Relaxed structures from a DFT study of the Ga vacancy at the threading mixed (a+c) dislocation in GaN (P63mc)

They can include metastable forms and reference structures, such as a clean host or a free molecule. Learned potentials proposed many of the starting structures, and made any amorphous part.

The defect in the dipole's cell (Ga335N336, charge -2, net moment 1 μB), relaxed in r2SCAN:
671
Lattice="19.2073 -19.3712 2.4399 18.9034 19.3712 -3.2153 0 0 10.3674" pbc="T T T"
N 21.721 9.214 -1.767
N 16.992 11.986 -1.836
N 23.354 11.993 -1.778
N 20.194 11.981 -1.733
N 15.597 14.831 -1.69
Ga 13.7 10.174 -1.561
N 18.786 14.766 -1.601
N 21.955 14.76 -1.607
Ga 28.046 7.447 -1.507
Ga 15.305 7.298 -1.378
Ga 26.457 10.161 -1.365
N 20.653 17.537 -1.393
N 17.482 17.573 -1.379
Ga 16.905 10.119 -1.259
Ga 15.372 12.945 -1.269
Ga 24.916 7.424 -1.202
Ga 23.307 10.157 -1.169
Ga 24.949 12.914 -1.171
Ga 26.621 4.715 -1.137
Ga 18.551 7.352 -1.137
Ga 21.76 7.389 -1.084
Ga 20.123 10.132 -1.133
Ga 18.593 12.897 -1.092
Ga 21.789 12.905 -1.066
Ga 20.333 4.615 -0.92
Ga 23.508 4.649 -0.949
Ga 17.202 15.691 -0.92
Ga 20.391 15.67 -0.897
Ga 28.594 2.08 -0.815
Ga 22.295 1.867 -0.654
Ga 25.451 1.915 -0.722
Ga 19.096 18.449 -0.67
Ga 35.363 0.995 -0.588
Ga 32.211 1.266 -0.603
Ga 19.135 1.827 -0.638
Ga 30.342 -0.538 -0.531
Ga 27.371 -0.817 -0.408
N 32.568 4.786 -0.363
N 7.082 4.632 -0.277
Ga 12.851 0.54 -0.13
Ga 34.172 3.788 -0.101
N 10.36 4.569 -0.111
N 8.856 7.374 -0.07
Ga 9.888 0.842 0.036
Ga 3.579 0.918 0.072
Ga 6.741 0.912 0.051
N 10.512 10.158 0.073
Ga 29.641 -3.641 0.237
N 12.125 7.308 0.219
Ga 16.789 -3.797 0.31
Ga 5.448 3.693 0.272
Ga 8.66 3.665 0.336
N 29.56 4.795 0.267
N 13.737 4.398 0.417
N 27.985 7.47 0.433
N 13.744 10.146 0.416
Ga 7.21 6.463 0.452
Ga 11.933 3.579 0.562
Ga 10.432 6.415 0.639
N 15.339 7.274 0.595
N 26.413 10.183 0.579
Ga 31.375 -6.309 0.732
N 12.208 -4.772 0.73
Ga 31.193 4.058 0.723
N 24.895 7.42 0.744
N 16.93 10.121 0.707
N 15.395 12.965 0.699
Ga 15.399 -6.586 0.834
N 31.471 -4.356 0.794
N 26.594 4.693 0.805
N 18.57 7.331 0.826
N 20.125 10.135 0.824
N 23.286 10.167 0.781
N 24.906 12.946 0.778
N 10.649 -7.437 0.89
N 17.124 4.503 0.922
Ga 29.611 6.598 0.886
N 21.762 7.377 0.87
Ga 12.089 9.208 0.859
N 18.592 12.916 0.868
N 21.765 12.928 0.888
N 20.356 4.584 1.04
N 23.516 4.629 1.002
Ga 13.679 6.295 1.023
N 17.17 15.725 1.041
Ga 13.847 -9.271 1.077
N 33.525 -1.629 1.076
N 28.637 2.007 1.136
Ga 28.023 9.271 1.065
Ga 13.703 12.033 1.094
N 20.354 15.706 1.058
N 7.561 -7.388 1.245
Ga 13.849 -4.057 1.188
N 25.471 1.888 1.234
Ga 15.28 9.176 1.198
Ga 12.281 -6.584 1.339
N 9.236 -4.668 1.275
Ga 33.194 -3.545 1.307
N 32.227 1.347 1.335
N 16.001 1.643 1.342
N 19.157 1.783 1.321
N 22.316 1.839 1.303
Ga 26.505 6.532 1.31
Ga 24.884 9.249 1.346
N 19.057 18.494 1.285
N 30.299 -0.548 1.402
N 35.369 1.04 1.371
Ga 28.198 3.834 1.397
Ga 16.953 6.402 1.404
Ga 18.512 9.204 1.416
Ga 16.936 11.988 1.385
Ga 10.697 -9.241 1.504
N 6.178 -4.61 1.511
N 27.323 -0.823 1.536
Ga 20.188 6.454 1.547
Ga 23.371 6.483 1.516
Ga 21.72 9.227 1.464
Ga 20.166 11.977 1.494
Ga 23.349 11.991 1.456
Ga 15.445 14.812 1.481
N 11.204 -1.987 1.566
N 21.06 -0.961 1.636
N 24.211 -0.917 1.587
Ga 15.581 3.522 1.568
Ga 18.727 14.744 1.612
Ga 21.922 14.746 1.622
N 8.067 -1.852 1.694
N 14.757 -1.368 1.697
N 17.89 -1.053 1.71
Ga 18.8 3.657 1.733
Ga 25.131 3.74 1.664
Ga 9.171 -6.506 1.788
N 4.912 -1.833 1.781
Ga 35.158 -0.853 1.811
N 12.83 0.569 1.801
Ga 21.99 3.702 1.754
N 34.144 3.871 1.833
Ga 17.433 17.531 1.841
Ga 20.612 17.513 1.832
Ga 10.838 -3.824 1.855
N 22.988 -3.71 1.902
N 26.144 -3.673 1.889
Ga 32.118 -0.606 1.907
Ga 27.129 1.044 1.943
N 19.851 -3.747 2
N 3.603 0.941 2.028
N 6.764 0.937 2.006
N 9.9 0.88 1.987
Ga 23.953 0.953 2.012
Ga 30.338 1.415 2
N 23.074 -14.728 2.132
N 24.799 -6.47 2.131
Ga 7.778 -3.709 2.146
N 29.281 -3.516 2.106
Ga 17.659 0.837 2.091
Ga 20.793 0.914 2.057
Ga 33.845 2.011 2.146
N 19.909 -14.716 2.206
N 24.824 -11.979 2.247
N 23.261 -9.233 2.245
N 21.611 -6.49 2.168
N 16.762 -3.88 2.247
Ga 14.652 0.582 2.242
N 5.47 3.714 2.23
N 21.63 -11.982 2.271
N 26.476 -9.219 2.295
N 28.04 -6.439 2.251
Ga 4.65 -3.692 2.276
Ga 22.695 -1.839 2.346
Ga 25.851 -1.794 2.308
Ga 28.975 -1.65 2.261
N 8.688 3.695 2.298
N 16.79 -14.65 2.401
N 18.476 -11.967 2.439
N 20.089 -9.249 2.354
N 18.467 -6.538 2.364
Ga 19.541 -1.881 2.42
Ga 12.877 -1.394 2.403
Ga 9.71 -1.003 2.391
N 7.225 6.475 2.411
Ga 16.385 -2.033 2.525
Ga 3.359 -0.925 2.515
Ga 6.53 -0.931 2.466
N 11.96 3.595 2.516
N 31.073 3.787 2.541
Ga 19.621 -18.449 2.557
N 16.936 -9.256 2.621
Ga 24.616 -4.592 2.612
N 10.465 6.427 2.605
Ga 21.481 -15.685 2.74
N 31.362 -6.469 2.693
Ga 21.467 -4.625 2.663
Ga 27.793 -4.532 2.67
Ga 11.563 1.704 2.715
Ga 5.217 1.848 2.725
Ga 8.389 1.819 2.732
N 15.336 -11.934 2.762
Ga 23.231 -7.377 2.819
N 15.339 -6.56 2.772
Ga 18.378 -4.684 2.847
Ga 2.05 1.844 2.756
N 29.546 6.547 2.824
N 12.119 9.2 2.832
Ga 18.346 -15.669 2.859
Ga 20.065 -12.918 2.95
Ga 23.224 -12.911 2.855
Ga 21.695 -10.156 2.932
Ga 24.872 -10.132 2.897
Ga 20.084 -7.412 2.94
Ga 26.438 -7.342 2.859
Ga 7.099 4.609 2.946
Ga 32.678 4.692 2.883
Ga 28.082 -10.128 3.021
N 13.788 -9.239 3.017
N 13.727 -3.779 3.006
N 13.74 6.298 3
N 27.974 9.246 3.006
N 13.741 12.087 3.042
Ga 18.552 -10.164 3.12
Ga 29.682 -7.315 3.12
Ga 31.298 -4.499 3.09
Ga 10.364 4.537 3.103
Ga 8.846 7.374 3.149
Ga 16.941 -12.885 3.19
N 12.206 -11.893 3.207
Ga 16.968 -7.441 3.234
N 15.314 9.177 3.167
N 12.217 -6.527 3.279
Ga 15.316 -4.722 3.328
N 33.167 -3.533 3.286
N 28.098 3.75 3.334
N 26.45 6.492 3.254
N 24.858 9.234 3.293
Ga 10.474 10.194 3.303
N 10.64 -9.206 3.446
N 16.982 6.382 3.37
Ga 12.084 7.316 3.429
N 18.533 9.198 3.377
N 21.718 9.216 3.417
N 16.972 12.005 3.351
N 23.351 11.994 3.406
Ga 15.415 -10.145 3.454
N 15.54 3.522 3.514
Ga 29.702 4.747 3.511
N 20.182 6.429 3.504
N 23.338 6.453 3.466
N 20.188 11.985 3.451
N 15.526 14.872 3.476
Ga 13.831 -12.806 3.606
N 25.063 3.692 3.61
Ga 13.675 10.206 3.644
N 18.775 14.767 3.573
N 21.95 14.761 3.575
Ga 13.842 -7.446 3.675
N 9.111 -6.464 3.731
N 18.764 3.624 3.692
N 21.94 3.66 3.708
Ga 13.771 4.432 3.651
Ga 28.045 7.448 3.677
N 10.741 -3.74 3.79
N 35.108 -0.823 3.762
N 32.093 -0.589 3.844
Ga 15.299 7.309 3.806
Ga 26.456 10.162 3.818
N 20.65 17.538 3.789
N 17.476 17.582 3.803
Ga 12.268 -10.11 3.876
N 27.06 0.997 3.903
N 30.284 1.343 3.939
Ga 16.894 10.13 3.924
Ga 15.336 12.964 3.914
Ga 12.355 -4.728 3.976
N 17.61 0.793 4.041
N 20.736 0.865 4.01
N 23.886 0.904 3.968
Ga 26.62 4.716 4.046
Ga 18.547 7.357 4.046
Ga 24.915 7.424 3.982
Ga 23.305 10.158 4.014
Ga 24.948 12.914 4.013
Ga 10.713 -7.418 4.134
N 7.712 -3.66 4.092
N 33.842 2.089 4.093
Ga 17.081 4.563 4.134
Ga 21.758 7.391 4.1
Ga 20.119 10.135 4.05
Ga 18.585 12.898 4.095
Ga 21.786 12.906 4.118
N 4.599 -3.652 4.227
N 28.915 -1.699 4.21
N 14.614 0.55 4.176
Ga 23.505 4.652 4.234
N 22.632 -1.889 4.3
N 25.787 -1.843 4.265
Ga 33.442 -1.811 4.275
N 12.823 -1.325 4.339
Ga 20.33 4.617 4.263
Ga 17.22 15.701 4.266
Ga 20.391 15.672 4.286
N 19.483 -1.937 4.375
N 9.652 -0.953 4.35
N 6.474 -0.885 4.421
Ga 28.589 2.079 4.364
N 19.641 -18.419 4.513
Ga 7.583 -7.389 4.486
Ga 9.262 -4.693 4.519
N 16.38 -2.113 4.475
N 3.311 -0.882 4.469
Ga 19.13 1.83 4.546
Ga 22.288 1.87 4.53
Ga 25.441 1.922 4.458
Ga 19.1 18.454 4.517
N 21.401 -4.669 4.614
N 24.559 -4.63 4.57
N 27.721 -4.597 4.609
Ga 35.333 0.961 4.582
Ga 32.202 1.24 4.573
Ga 15.98 1.724 4.563
N 21.497 -15.664 4.693
Ga 6.165 -4.624 4.747
Ga 30.309 -0.539 4.658
N 11.501 1.782 4.672
N 2.004 1.887 4.71
N 5.174 1.887 4.68
N 8.35 1.863 4.688
N 18.348 -15.639 4.808
N 23.227 -12.899 4.809
N 23.191 -7.399 4.772
N 26.404 -7.369 4.82
N 18.293 -4.743 4.791
Ga 11.152 -2.072 4.8
Ga 24.191 -0.887 4.816
Ga 27.31 -0.789 4.777
N 32.575 4.787 4.82
N 20.054 -12.904 4.899
N 21.672 -10.158 4.882
N 24.863 -10.138 4.854
N 20.029 -7.435 4.887
Ga 8.034 -1.884 4.921
Ga 14.73 -1.281 4.935
Ga 17.871 -0.99 4.932
Ga 21.039 -0.922 4.864
N 7.079 4.631 4.907
N 28.089 -10.14 4.984
N 30.954 -4.485 4.999
Ga 4.877 -1.854 5.009
N 16.911 -12.861 5.131
N 18.513 -10.165 5.065
N 29.649 -7.341 5.072
Ga 22.967 -3.678 5.135
Ga 26.131 -3.644 5.136
Ga 29.308 -3.542 5.07
Ga 12.85 0.541 5.054
Ga 34.169 3.774 5.08
N 10.359 4.57 5.073
N 8.853 7.373 5.116
N 16.894 -7.472 5.176
Ga 19.839 -3.708 5.235
Ga 9.886 0.842 5.219
Ga 6.738 0.912 5.235
Ga 18.099 -17.505 5.274
N 15.194 -4.813 5.266
Ga 3.573 0.917 5.256
N 10.5 10.155 5.27
Ga 19.956 -14.758 5.441
Ga 23.107 -14.756 5.362
N 15.359 -10.158 5.395
Ga 21.611 -6.465 5.4
Ga 24.781 -6.439 5.354
N 29.561 4.802 5.448
N 12.125 7.31 5.403
N 13.769 -12.833 5.545
Ga 21.66 -11.995 5.505
Ga 24.836 -11.984 5.473
Ga 23.27 -9.221 5.475
Ga 26.467 -9.203 5.516
Ga 27.997 -6.385 5.467
Ga 16.783 -3.796 5.494
Ga 5.446 3.692 5.456
Ga 8.659 3.665 5.519
Ga 16.859 -14.711 5.642
Ga 20.117 -9.242 5.591
N 13.766 -7.48 5.615
Ga 18.489 -6.51 5.605
N 13.736 4.399 5.601
Ga 7.208 6.462 5.636
N 27.986 7.472 5.617
N 13.746 10.159 5.608
Ga 18.527 -11.99 5.678
Ga 11.933 3.58 5.745
N 12.206 -10.135 5.815
Ga 10.432 6.417 5.821
N 15.339 7.276 5.778
N 26.413 10.183 5.763
Ga 16.985 -9.267 5.863
Ga 31.216 -6.221 5.884
N 12.206 -4.772 5.914
Ga 31.195 4.067 5.899
N 24.894 7.421 5.928
N 16.932 10.123 5.888
N 15.407 12.988 5.878
Ga 15.405 -11.971 6.003
Ga 15.397 -6.587 6.018
N 26.592 4.697 5.987
N 18.57 7.331 6.009
Ga 12.091 9.219 6.035
N 20.127 10.133 6.007
N 23.287 10.166 5.964
N 24.908 12.945 5.961
N 10.648 -7.437 6.074
N 17.123 4.503 6.105
Ga 29.612 6.602 6.07
N 21.761 7.377 6.054
N 18.599 12.916 6.054
N 21.769 12.927 6.071
N 33.509 -1.624 6.247
N 20.355 4.584 6.223
N 23.513 4.631 6.185
Ga 13.679 6.298 6.205
Ga 28.024 9.272 6.249
Ga 13.654 12.115 6.211
N 17.25 15.736 6.218
N 20.382 15.708 6.24
Ga 13.846 -9.271 6.26
N 28.638 2.02 6.315
Ga 12.276 -11.934 6.449
N 7.559 -7.388 6.428
Ga 13.846 -4.056 6.373
N 25.464 1.899 6.416
Ga 15.277 9.184 6.374
Ga 12.28 -6.584 6.523
N 9.234 -4.668 6.459
N 35.368 1.055 6.54
N 32.234 1.36 6.511
N 16.001 1.643 6.526
N 19.156 1.783 6.505
N 22.314 1.84 6.487
Ga 26.505 6.535 6.494
Ga 24.884 9.249 6.53
N 19.081 18.503 6.47
N 30.302 -0.51 6.586
Ga 28.198 3.845 6.576
Ga 16.952 6.404 6.587
Ga 18.512 9.204 6.598
Ga 21.721 9.226 6.647
Ga 16.934 11.987 6.562
Ga 23.351 11.989 6.64
Ga 10.696 -9.241 6.688
N 6.176 -4.609 6.694
N 11.204 -1.987 6.75
N 27.295 -0.782 6.721
Ga 20.188 6.454 6.731
Ga 23.37 6.484 6.7
Ga 20.17 11.974 6.677
Ga 15.556 14.803 6.726
N 21.059 -0.961 6.821
N 24.207 -0.915 6.771
Ga 15.582 3.522 6.753
Ga 25.128 3.747 6.849
Ga 18.769 14.742 6.805
Ga 21.938 14.744 6.807
N 28.951 -3.365 6.928
Ga 33.418 -3.43 6.855
N 8.066 -1.851 6.877
N 14.756 -1.368 6.881
N 17.889 -1.054 6.894
Ga 18.8 3.657 6.917
Ga 21.989 3.702 6.939
Ga 9.17 -6.506 6.971
Ga 10.836 -3.824 7.039
N 4.91 -1.832 6.964
Ga 35.171 -0.822 6.992
N 12.83 0.569 6.985
N 34.145 3.875 7.015
Ga 17.462 17.539 7.025
Ga 20.628 17.513 7.018
N 22.99 -3.709 7.091
N 26.155 -3.665 7.1
Ga 32.114 -0.582 7.096
Ga 27.122 1.077 7.134
N 18.052 -17.457 7.227
N 19.852 -3.748 7.186
N 3.602 0.942 7.211
N 6.763 0.938 7.189
N 9.899 0.88 7.171
Ga 20.793 0.914 7.241
Ga 23.953 0.956 7.196
Ga 30.353 1.463 7.191
N 23.071 -14.73 7.316
N 24.796 -6.467 7.314
Ga 7.777 -3.709 7.329
Ga 17.659 0.836 7.275
Ga 33.849 2.018 7.333
N 19.903 -14.722 7.39
N 24.823 -11.978 7.431
N 23.26 -9.233 7.429
N 21.609 -6.49 7.352
N 28.036 -6.414 7.44
N 16.761 -3.881 7.431
Ga 28.963 -1.553 7.44
Ga 14.652 0.581 7.426
N 5.471 3.716 7.414
N 21.628 -11.984 7.455
N 20.088 -9.25 7.538
N 26.476 -9.215 7.479
N 18.467 -6.539 7.548
Ga 4.648 -3.692 7.459
Ga 22.696 -1.838 7.532
Ga 25.851 -1.784 7.498
N 8.688 3.697 7.481
N 16.785 -14.658 7.584
N 18.474 -11.97 7.623
Ga 19.541 -1.881 7.605
Ga 12.876 -1.393 7.587
Ga 9.709 -1.002 7.575
Ga 6.529 -0.93 7.649
N 7.23 6.482 7.596
Ga 19.611 -18.455 7.74
Ga 16.385 -2.034 7.709
Ga 3.359 -0.924 7.699
N 11.96 3.595 7.7
N 31.07 3.781 7.716
N 16.937 -9.257 7.805
N 31.341 -6.456 7.782
Ga 21.47 -4.625 7.848
Ga 24.625 -4.592 7.803
N 10.467 6.428 7.789
Ga 21.478 -15.687 7.923
N 15.338 -11.935 7.946
Ga 27.857 -4.544 7.915
Ga 11.563 1.704 7.899
Ga 2.051 1.846 7.94
Ga 5.217 1.85 7.909
Ga 8.389 1.82 7.915
Ga 18.338 -15.681 8.04
Ga 23.223 -12.911 8.039
Ga 23.232 -7.376 8.002
Ga 26.443 -7.337 8.037
N 15.339 -6.56 7.956
Ga 18.379 -4.684 8.031
N 29.548 6.545 8.008
N 12.132 9.192 8.013
Ga 20.063 -12.922 8.133
Ga 21.695 -10.157 8.116
Ga 24.872 -10.129 8.08
Ga 20.084 -7.413 8.123
Ga 7.101 4.614 8.13
Ga 32.677 4.688 8.067
Ga 28.082 -10.126 8.207
N 13.789 -9.239 8.2
N 13.728 -3.78 8.191
N 13.743 6.294 8.184
N 27.975 9.245 8.189
N 13.789 12.045 8.208
Ga 18.552 -10.166 8.304
Ga 29.737 -7.274 8.274
Ga 10.363 4.538 8.286
Ga 8.853 7.383 8.332
N 15.332 9.161 8.348
Ga 16.939 -12.89 8.373
N 12.208 -11.893 8.39
Ga 16.968 -7.442 8.417
N 26.45 6.492 8.438
N 12.218 -6.528 8.462
Ga 15.317 -4.723 8.512
N 28.098 3.75 8.516
N 24.859 9.233 8.477
Ga 10.505 10.204 8.473
Ga 15.416 -10.145 8.638
N 10.641 -9.207 8.629
N 16.987 6.376 8.553
Ga 12.086 7.311 8.611
N 18.541 9.191 8.56
N 33.394 -3.401 8.679
N 15.541 3.519 8.699
Ga 29.702 4.744 8.696
N 20.185 6.426 8.688
N 23.34 6.451 8.65
Ga 13.834 -12.806 8.79
N 25.066 3.688 8.796
Ga 13.771 4.429 8.835
Ga 13.842 -7.447 8.858
N 9.113 -6.464 8.914
N 35.18 -0.754 8.938
N 18.767 3.621 8.877
N 21.944 3.658 8.893
N 10.743 -3.741 8.974
N 32.13 -0.546 9.023
Ga 12.27 -10.11 9.059
N 27.076 0.991 9.093
N 30.296 1.361 9.13
Ga 12.356 -4.729 9.16
N 17.613 0.791 9.225
N 20.743 0.862 9.195
N 23.896 0.9 9.152
Ga 10.714 -7.419 9.318
N 7.716 -3.66 9.275
N 33.856 2.105 9.284
Ga 17.084 4.559 9.318
N 4.609 -3.652 9.409
N 28.991 -1.736 9.38
N 14.616 0.549 9.359
N 22.653 -1.89 9.486
N 25.826 -1.843 9.453
Ga 33.536 -1.69 9.495
N 12.825 -1.326 9.523
N 9.654 -0.953 9.534
N 19.493 -1.937 9.559
N 6.478 -0.884 9.604
N 19.641 -18.416 9.696
Ga 7.585 -7.389 9.669
Ga 9.265 -4.694 9.703
N 16.384 -2.114 9.659
N 3.322 -0.88 9.652
Ga 15.982 1.722 9.747
N 21.428 -4.665 9.799
N 24.632 -4.623 9.758
N 21.498 -15.661 9.877
Ga 6.172 -4.625 9.931
N 27.973 -4.551 9.869
N 11.503 1.782 9.856
N 2.013 1.891 9.893
N 5.178 1.888 9.864
N 8.352 1.863 9.872
N 18.349 -15.635 9.989
N 23.23 -12.895 9.993
N 24.875 -10.128 10.038
N 23.211 -7.39 9.957
N 26.446 -7.349 10.003
N 18.304 -4.742 9.975
Ga 11.154 -2.073 9.983
Ga 21.051 -0.925 10.048
Ga 24.217 -0.891 10.002
N 20.056 -12.901 10.082
N 21.678 -10.153 10.066
N 20.038 -7.432 10.07
Ga 8.037 -1.884 10.104
Ga 14.733 -1.282 10.119
Ga 17.877 -0.991 10.116
N 18.516 -10.163 10.248
N 28.107 -10.121 10.174
Ga 4.884 -1.854 10.193
N 16.912 -12.859 10.314
N 29.757 -7.29 10.267
Ga 23.005 -3.68 10.317
Ga 26.231 -3.636 10.312
N 16.898 -7.471 10.36
N 15.199 -4.813 10.449
Ga 19.854 -3.709 10.418
Ga 18.102 -17.499 10.456
Ga 23.108 -14.753 10.545
Ga 24.808 -6.435 10.541
Ga 19.957 -14.755 10.624
N 15.36 -10.158 10.578
Ga 21.622 -6.463 10.584
N 13.768 -12.836 10.729
Ga 21.662 -11.991 10.688
Ga 24.84 -11.978 10.657
Ga 23.277 -9.216 10.659
Ga 26.479 -9.193 10.702
Ga 28.06 -6.401 10.66
Ga 16.86 -14.708 10.825
Ga 20.12 -9.239 10.774
N 13.768 -7.48 10.798
Ga 18.495 -6.51 10.789
Ga 18.528 -11.988 10.862
N 12.207 -10.135 10.999
Ga 16.987 -9.267 11.047
Ga 15.405 -11.972 11.187
Ga 12.276 -11.934 11.634
N 18.072 -17.436 12.41
